Relaxed surfaces of GaZr4N3 (P63/mmc)

Miller indices refer to the conventional cell with roughly a = 3.3 Å, c = 24.7 Å. A slab's termination, or an adsorbate's site, needn't be the most stable one. Unless it was free, the lattice is the bulk crystal's, which may come from another functional.

A (0001) slab with Ga2 beyond the crystal's formula (6 Ga, 12 N and 16 Zr atoms), relaxed in r2SCAN:
34
Lattice="3.2487 0 0 0 5.627 0 0 0 39.6304" pbc="T T F"
Ga 2.744 1.67 7.48
Ga 2.129 4.483 7.48
Zr 0.036 0.044 9.739
Zr 1.589 2.858 9.739
N 1.641 0.966 11.044
N 3.232 3.779 11.044
Zr 3.248 1.899 12.305
Zr 1.625 4.712 12.305
N 3.247 0.026 13.652
N 1.627 2.84 13.652
Zr 1.625 0.966 15.024
Zr 0 3.78 15.024
N 3.248 1.902 16.301
N 1.626 4.715 16.301
Zr 0 0.025 17.574
Zr 1.624 2.839 17.574
Ga 1.626 0.963 19.815
Ga 3.247 3.776 19.815
Zr 0 0.022 22.056
Zr 1.624 2.836 22.056
N 3.248 1.899 23.329
N 1.626 4.712 23.329
Zr 1.625 0.963 24.606
Zr 0 3.777 24.606
N 3.247 0.024 25.978
N 1.626 2.837 25.978
Zr 3.248 1.896 27.325
Zr 1.625 4.71 27.325
N 1.64 0.963 28.586
N 3.233 3.776 28.586
Zr 0.035 0.041 29.891
Zr 1.589 2.854 29.891
Ga 2.757 1.674 32.149
Ga 2.116 4.488 32.149

A (0001) slab (4 Ga, 12 N and 16 Zr atoms), relaxed in r2SCAN:
32
Lattice="3.2487 0 0 0 5.627 0 0 0 39.6304" pbc="T T F"
Ga 1.624 0.194 7.566
Zr 1.624 2.877 9.714
Zr 0 0.054 9.759
N 0 1.946 11.011
N 1.624 4.719 11.07
Zr 1.624 0.987 12.294
Zr 0 3.792 12.294
N 0 0.047 13.664
N 1.624 2.864 13.658
Zr 0 1.922 15.022
Zr 1.624 4.735 15.021
N 1.624 0.983 16.292
N 0 3.801 16.293
Zr 0 0.049 17.573
Zr 1.624 2.863 17.572
Ga 0 1.922 19.815
Ga 1.624 4.736 19.816
Zr 0 0.05 22.058
Zr 1.624 2.862 22.057
N 1.624 0.987 23.338
N 0 3.797 23.338
Zr 0 1.922 24.61
Zr 1.624 4.735 24.608
N 0 0.05 25.972
N 1.624 2.86 25.966
Zr 1.624 0.978 27.337
Zr 0 3.801 27.336
N 0 1.906 28.56
N 1.624 4.759 28.62
Zr 0 0.063 29.916
Zr 1.624 2.867 29.872
Ga 0 3.008 32.064

A (0001) slab with N3Zr4 beyond the crystal's formula (2 Ga, 9 N and 12 Zr atoms), relaxed in r2SCAN:
23
Lattice="3.2487 0 0 -1.6244 2.8135 0 0 0 47.4635" pbc="T T F"
Zr 0 0 7.521
N 0 1.876 8.799
Zr 1.624 0.938 10.056
N 0 0 11.431
Zr 0 1.876 12.785
N 1.624 0.938 14.052
Zr 0 0 15.339
Ga 0 1.876 17.576
Zr 0 0 19.815
N 1.624 0.938 21.098
Zr 0 1.876 22.368
N 0 0 23.732
Zr 1.624 0.938 25.095
N 0 1.876 26.365
Zr 0 0 27.648
Ga 1.624 0.938 29.887
Zr 0 0 32.124
N 0 1.876 33.411
Zr 1.624 0.938 34.679
N 0 0 36.033
Zr 0 1.876 37.407
N 1.624 0.938 38.664
Zr 0 0 39.943

A (0001) slab with GaN2Zr4 beyond the crystal's formula (3 Ga, 8 N and 12 Zr atoms), relaxed in r2SCAN:
23
Lattice="3.2487 0 0 -1.6244 2.8135 0 0 0 49.219" pbc="T T F"
Zr 0 1.876 7.545
N 1.624 0.938 8.797
Zr 0 0 10.051
Ga 0 1.876 12.297
Zr 0 0 14.534
N 1.624 0.938 15.816
Zr 0 1.876 17.088
N 0 0 18.452
Zr 1.624 0.938 19.816
N 0 1.876 21.085
Zr 0 0 22.37
Ga 1.624 0.938 24.609
Zr 0 0 26.849
N 0 1.876 28.134
Zr 1.624 0.938 29.403
N 0 0 30.767
Zr 0 1.876 32.131
N 1.624 0.938 33.403
Zr 0 0 34.685
Ga 0 1.876 36.922
Zr 0 0 39.168
N 1.624 0.938 40.422
Zr 0 1.876 41.674
